Relaxed structures from a DFT study of the ligand transfer F* + SiCl(CH3)3 → Cl* + SiF(CH3)3, which hands Cl to a top La atom (originally bonded to 9 F) on LaF3(0001)

They can include metastable forms and reference structures, such as a clean host or a free molecule. Learned potentials proposed many of the starting structures, and made any amorphous part.

A slab (C3ClF81H9La27Si), relaxed in r2SCAN+rVV10 with the first 24 atoms held:
122
Lattice="12.3864 0 0 6.1932 10.727 0 0 0 27.5" pbc="T T F"
F 9.851 0.834 6.003
F 6.738 0.966 6.004
F 1.99 1.778 6.003
F 3.66 4.408 6.004
F 12.938 4.535 6
F 8.18 5.353 6.004
F 9.845 7.982 6
F 6.738 8.114 6.003
F 14.376 8.937 6
F 10.323 3.577 6.57
F 16.513 7.152 6.57
F 10.322 10.725 6.57
F 0 0 7.025
F 6.193 3.575 7.03
F 12.386 7.151 7.018
La 8.314 2.275 7.205
La 4.007 2.389 7.205
La 12.455 2.486 7.204
La 14.505 5.848 7.205
La 10.198 5.968 7.205
La 6.259 6.062 7.205
La 8.312 9.424 7.204
La 16.392 9.543 7.204
La 12.455 9.638 7.205
F 8.257 0.003 8.019
F 2.067 3.574 8.021
F 8.255 7.151 8.02
F 2.287 0.904 8.415
F 5.835 1.14 8.408
F 10.458 1.527 8.414
F 8.481 4.482 8.409
F 12.033 4.723 8.409
F 4.264 5.105 8.408
F 14.666 8.059 8.408
F 5.836 8.295 8.418
F 10.46 8.672 8.411
F 8.081 2.169 9.606
F 12.667 2.347 9.604
F 4.035 2.644 9.605
F 14.284 5.737 9.603
F 6.468 5.911 9.605
F 10.209 6.216 9.607
F 8.089 9.309 9.611
F 12.666 9.505 9.605
F 16.4 9.796 9.602
F 10.326 3.573 10.353
F 4.13 7.155 10.359
F 10.318 10.722 10.355
La 6.177 1.147 10.832
La 2.103 1.193 10.849
La 10.292 1.221 10.842
La 12.378 4.724 10.837
La 4.1 4.802 10.83
La 8.304 4.773 10.835
La 10.283 8.374 10.848
La 14.492 8.355 10.835
La 6.186 8.303 10.85
F 6.193 3.573 10.997
F 12.384 7.153 10.964
F 18.576 10.726 10.968
F 8.256 0.003 11.28
F 2.07 3.572 11.272
F 8.254 7.145 11.283
F 16.576 9.258 12.05
F 4.183 2.08 12.055
F 12.109 2.471 12.054
F 8.489 2.574 12.057
F 10.388 5.672 12.059
F 5.919 6.059 12.054
F 14.655 6.15 12.052
F 12.107 9.626 12.059
F 8.466 9.727 12.075
F 10.273 0.904 13.286
F 6.478 1.287 13.259
F 1.833 1.393 13.277
F 4.07 4.469 13.25
F 12.681 4.834 13.263
F 8.037 4.959 13.259
F 10.251 8.044 13.264
F 6.462 8.455 13.289
F 14.241 8.56 13.259
F 16.503 7.135 13.641
F 10.324 3.585 13.664
F 10.323 10.715 13.682
La 4.131 2.266 14.452
La 8.37 2.434 14.457
La 12.292 2.473 14.463
La 10.299 5.85 14.466
La 6.095 6.022 14.455
La 14.563 5.987 14.459
La 16.496 9.396 14.455
La 8.371 9.579 14.526
La 12.303 9.61 14.464
F 6.201 3.574 14.831
F 12.396 7.144 14.796
F 12.378 0.012 14.881
F 8.274 0.005 14.974
F 2.068 3.57 14.972
F 8.248 7.144 14.959
F 2.641 0.904 15.68
F 5.683 0.912 15.678
F 10.331 1.865 15.706
F 8.766 4.449 15.68
F 11.852 4.5 15.685
F 4.148 5.348 15.672
F 5.592 7.986 15.673
F 14.954 8.002 15.676
F 10.381 8.915 15.68
H 10.483 0.034 16.971
H 1.136 1.602 17.059
H 16.933 9.058 17.522
H 11.971 2.219 17.724
Cl 7.714 9.337 17.674
C 16.955 10.111 17.806
C 12.873 1.639 17.937
Si 6.238 10.629 18.453
H 16.197 10.267 18.578
H 13.437 2.158 18.714
C 6.348 10.39 20.292
H 6.098 9.365 20.57
H 7.352 10.607 20.658
H 11.841 0.332 20.8

A slab (C3ClF81H9La27Si), relaxed in r2SCAN+rVV10 with the first 24 atoms held:
122
Lattice="12.3864 0 0 6.1932 10.727 0 0 0 27.5" pbc="T T F"
F 9.851 0.834 6.003
F 6.738 0.966 6.004
F 1.99 1.778 6.003
F 3.66 4.408 6.004
F 12.938 4.535 6
F 8.18 5.353 6.004
F 9.845 7.982 6
F 6.738 8.114 6.003
F 14.376 8.937 6
F 10.323 3.577 6.57
F 16.513 7.152 6.57
F 10.322 10.725 6.57
F 0 0 7.025
F 6.193 3.575 7.03
F 12.386 7.151 7.018
La 8.314 2.275 7.205
La 4.007 2.389 7.205
La 12.455 2.486 7.204
La 14.505 5.848 7.205
La 10.198 5.968 7.205
La 6.259 6.062 7.205
La 8.312 9.424 7.204
La 16.392 9.543 7.204
La 12.455 9.638 7.205
F 8.257 0.002 8.014
F 2.066 3.575 8.015
F 8.256 7.151 8.015
F 2.28 0.9 8.413
F 5.833 1.148 8.414
F 10.465 1.523 8.412
F 8.476 4.477 8.411
F 12.031 4.73 8.409
F 4.27 5.1 8.413
F 14.661 8.054 8.409
F 5.836 8.304 8.415
F 10.466 8.671 8.414
F 8.098 2.15 9.605
F 12.671 2.369 9.605
F 4.006 2.637 9.607
F 14.293 5.727 9.606
F 6.477 5.936 9.602
F 10.194 6.212 9.61
F 8.106 9.296 9.613
F 12.67 9.518 9.608
F 16.381 9.788 9.601
F 10.323 3.573 10.362
F 4.131 7.152 10.368
F 10.32 10.724 10.371
La 6.184 1.145 10.839
La 2.105 1.201 10.845
La 10.283 1.218 10.837
La 12.377 4.721 10.836
La 4.093 4.796 10.833
La 8.302 4.779 10.835
La 6.191 8.301 10.844
La 14.492 8.357 10.835
F 12.382 0 10.915
F 6.192 3.574 10.933
F 12.383 7.152 10.934
La 10.278 8.373 10.85
F 2.066 3.576 11.282
F 8.255 7.144 11.294
F 14.447 10.724 11.286
F 5.914 6.021 12.049
F 4.221 2.101 12.062
F 12.096 2.44 12.06
F 8.456 2.592 12.058
F 10.408 5.676 12.064
F 14.643 6.171 12.059
F 16.604 9.267 12.051
F 12.097 9.601 12.066
F 8.439 9.752 12.081
F 10.182 0.899 13.267
F 6.505 1.231 13.274
F 1.876 1.481 13.255
F 4.027 4.481 13.271
F 12.709 4.798 13.261
F 8.06 4.987 13.264
F 10.199 8.043 13.27
F 6.5 8.381 13.272
F 14.264 8.605 13.269
F 16.504 7.15 13.648
F 10.332 3.577 13.668
F 10.304 10.714 13.69
La 6.103 6.03 14.44
La 4.096 2.26 14.465
La 8.386 2.414 14.464
La 12.321 2.482 14.465
La 10.29 5.843 14.47
La 14.569 5.988 14.462
La 16.471 9.42 14.452
La 8.36 9.547 14.53
La 12.297 9.624 14.468
F 12.376 0.004 14.746
F 12.395 7.149 14.747
F 6.197 3.569 14.78
F 8.258 0.002 15.044
F 2.077 3.594 15.035
F 8.249 7.119 15.002
F 2.546 0.899 15.664
F 5.638 0.918 15.691
F 10.385 1.813 15.684
F 8.774 4.418 15.687
F 11.859 4.516 15.681
F 4.177 5.394 15.696
F 5.614 8.042 15.66
F 14.951 7.992 15.694
F 10.386 8.917 15.687
H 17.349 10.592 17.09
H 16.245 9.193 17.342
H 5.225 6.728 17.733
Cl 7.761 9.235 17.672
C 16.95 9.881 17.818
H 16.388 10.47 18.546
C 5.581 7.087 18.699
Si 5.922 8.91 18.657
H 6.468 6.522 18.99
H 4.799 6.885 19.437
H 6.492 10.634 20.336
C 6.237 9.573 20.366
H 7.057 9.042 20.853
H 17.73 9.457 20.985

A slab (C3ClF81H9La27Si), relaxed in r2SCAN+rVV10 with the first 24 atoms held:
122
Lattice="12.3864 0 0 6.1932 10.727 0 0 0 27.5" pbc="T T F"
F 9.851 0.834 6.003
F 6.738 0.966 6.004
F 1.99 1.778 6.003
F 3.66 4.408 6.004
F 12.938 4.535 6
F 8.18 5.353 6.004
F 9.845 7.982 6
F 6.738 8.114 6.003
F 14.376 8.937 6
F 10.323 3.577 6.57
F 16.513 7.152 6.57
F 10.322 10.725 6.57
F 0 0 7.025
F 6.193 3.575 7.03
F 12.386 7.151 7.018
La 8.314 2.275 7.205
La 4.007 2.389 7.205
La 12.455 2.486 7.204
La 14.505 5.848 7.205
La 10.198 5.968 7.205
La 6.259 6.062 7.205
La 8.312 9.424 7.204
La 16.392 9.543 7.204
La 12.455 9.638 7.205
F 8.257 0.003 8.006
F 2.066 3.575 8.008
F 8.255 7.15 8.007
F 2.272 0.894 8.416
F 5.834 1.156 8.413
F 10.473 1.52 8.414
F 8.469 4.471 8.415
F 12.03 4.739 8.412
F 4.278 5.1 8.411
F 14.654 8.049 8.409
F 5.834 8.311 8.42
F 10.475 8.665 8.415
F 8.116 2.132 9.608
F 12.677 2.393 9.605
F 3.987 2.633 9.601
F 14.313 5.711 9.605
F 6.482 5.958 9.606
F 10.168 6.205 9.611
F 8.123 9.274 9.611
F 12.678 9.544 9.607
F 16.353 9.782 9.605
F 10.324 3.574 10.384
F 4.132 7.154 10.386
F 10.319 10.722 10.382
La 6.191 1.14 10.832
La 2.101 1.206 10.845
La 10.282 1.214 10.839
La 12.388 4.718 10.839
La 4.093 4.794 10.829
La 8.301 4.785 10.84
La 6.199 8.297 10.849
La 10.275 8.368 10.849
La 14.492 8.363 10.834
F 18.576 10.724 10.841
F 6.194 3.572 10.875
F 12.382 7.152 10.86
F 2.07 3.574 11.285
F 8.258 7.144 11.302
F 14.448 10.726 11.298
F 4.245 2.112 12.047
F 12.103 2.4 12.063
F 8.43 2.612 12.066
F 10.443 5.692 12.071
F 5.916 5.989 12.059
F 14.608 6.185 12.06
F 16.641 9.281 12.062
F 12.099 9.564 12.065
F 8.409 9.766 12.078
F 10.145 0.898 13.267
F 6.514 1.204 13.271
F 1.904 1.506 13.264
F 3.979 4.476 13.253
F 12.735 4.745 13.263
F 8.094 5.046 13.273
F 10.139 8.043 13.276
F 6.53 8.334 13.287
F 14.288 8.649 13.254
F 16.499 7.143 13.643
F 10.332 3.57 13.672
F 10.321 10.711 13.67
La 4.111 2.271 14.436
La 8.388 2.398 14.467
La 12.32 2.478 14.474
La 10.274 5.841 14.474
La 14.569 5.967 14.463
La 6.106 6.05 14.461
La 16.464 9.414 14.463
La 8.382 9.539 14.524
La 12.316 9.627 14.467
F 0.003 0.001 14.687
F 6.207 3.574 14.716
F 12.388 7.143 14.669
F 8.255 0.001 15.077
F 2.083 3.574 15.071
F 8.25 7.131 15.083
F 2.609 0.875 15.661
F 5.638 0.938 15.693
F 10.384 1.774 15.686
F 8.768 4.395 15.692
F 11.856 4.53 15.681
F 4.181 5.347 15.674
F 5.569 8.044 15.671
F 14.91 7.989 15.666
F 10.422 8.925 15.692
H 1.337 2.307 17.078
H 12.164 1.483 17.427
Cl 7.534 9.405 17.596
H 3.934 0.718 17.74
C 13.107 1.844 17.849
H 12.853 2.617 18.578
Si 1.668 0.464 18.673
C 3.497 0.755 18.739
H 3.708 1.737 19.175
H 3.987 0 19.355
H 18.463 10.629 20.291
C 0.954 0.107 20.352
H 7.632 9.971 20.812
H 1.097 0.966 21.013

A slab (ClF80La27), relaxed in r2SCAN+rVV10 with the first 24 atoms held:
108
Lattice="12.3864 0 0 6.1932 10.727 0 0 0 27.5" pbc="T T F"
F 9.851 0.834 6.003
F 6.738 0.966 6.004
F 1.99 1.778 6.003
F 3.66 4.408 6.004
F 12.938 4.535 6
F 8.18 5.353 6.004
F 9.845 7.982 6
F 6.738 8.114 6.003
F 14.376 8.937 6
F 10.323 3.577 6.57
F 16.513 7.152 6.57
F 10.322 10.725 6.57
F 0 0 7.025
F 6.193 3.575 7.03
F 12.386 7.151 7.018
La 8.314 2.275 7.205
La 4.007 2.389 7.205
La 12.455 2.486 7.204
La 14.505 5.848 7.205
La 10.198 5.968 7.205
La 6.259 6.062 7.205
La 8.312 9.424 7.204
La 16.392 9.543 7.204
La 12.455 9.638 7.205
F 14.452 3.582 8.008
F 8.263 7.147 8.013
F 14.444 10.723 8.014
F 2.258 0.904 8.421
F 5.832 1.148 8.42
F 10.478 1.508 8.405
F 8.484 4.476 8.421
F 12.033 4.729 8.407
F 4.268 5.101 8.413
F 14.654 8.053 8.411
F 5.844 8.318 8.396
F 10.471 8.672 8.404
F 8.132 2.123 9.596
F 12.672 2.414 9.616
F 3.959 2.631 9.604
F 14.284 5.741 9.621
F 6.48 5.97 9.585
F 10.241 6.21 9.613
F 8.141 9.28 9.606
F 12.644 9.493 9.631
F 16.362 9.764 9.605
F 4.118 0.024 10.384
F 10.317 3.558 10.399
F 4.144 7.15 10.369
La 6.194 1.152 10.84
La 10.287 1.2 10.826
F 6.189 3.571 10.777
La 12.366 4.722 10.843
La 4.097 4.789 10.829
La 8.291 4.785 10.842
La 6.206 8.297 10.807
La 10.294 8.39 10.832
La 14.509 8.35 10.842
F 6.201 10.723 10.768
La 2.092 1.231 10.861
F 12.394 7.158 11.002
F 8.288 7.144 11.222
F 14.43 10.706 11.248
F 14.449 3.604 11.298
F 5.939 5.931 12.027
F 4.278 2.155 12.064
F 12.128 2.354 12.089
F 8.354 2.629 12.055
F 10.412 5.64 12.076
F 14.697 6.206 12.083
F 16.681 9.282 12.075
F 12.022 9.635 12.114
F 8.421 9.803 12.087
F 9.915 0.857 13.173
F 6.704 8.132 13.155
F 6.472 1.217 13.301
F 2.007 1.648 13.296
F 4.06 4.53 13.283
F 12.713 4.814 13.275
F 8.108 5.024 13.296
F 10.121 8.018 13.267
F 14.261 8.654 13.28
F 10.368 3.492 13.692
F 4.184 7.244 13.7
F 4.004 0.023 13.825
F 6.205 10.711 14.16
La 6.13 6.06 14.435
La 4.127 2.338 14.459
La 8.392 2.372 14.459
La 12.42 2.468 14.512
La 10.327 5.783 14.474
La 14.607 6.068 14.472
La 8.29 9.383 14.487
La 16.448 9.545 14.492
La 12.238 9.648 14.506
F 6.225 3.592 14.734
F 12.396 7.166 14.751
F 2.144 3.714 15.031
F 8.168 0.009 15.119
F 8.293 7.028 15.129
F 5.899 8.344 15.536
F 10.484 1.457 15.555
F 5.585 0.968 15.716
F 8.86 4.301 15.708
F 11.859 4.475 15.711
F 4.237 5.477 15.699
F 15.004 8.047 15.712
F 10.341 8.879 15.694
Cl 2.087 0.958 16.284
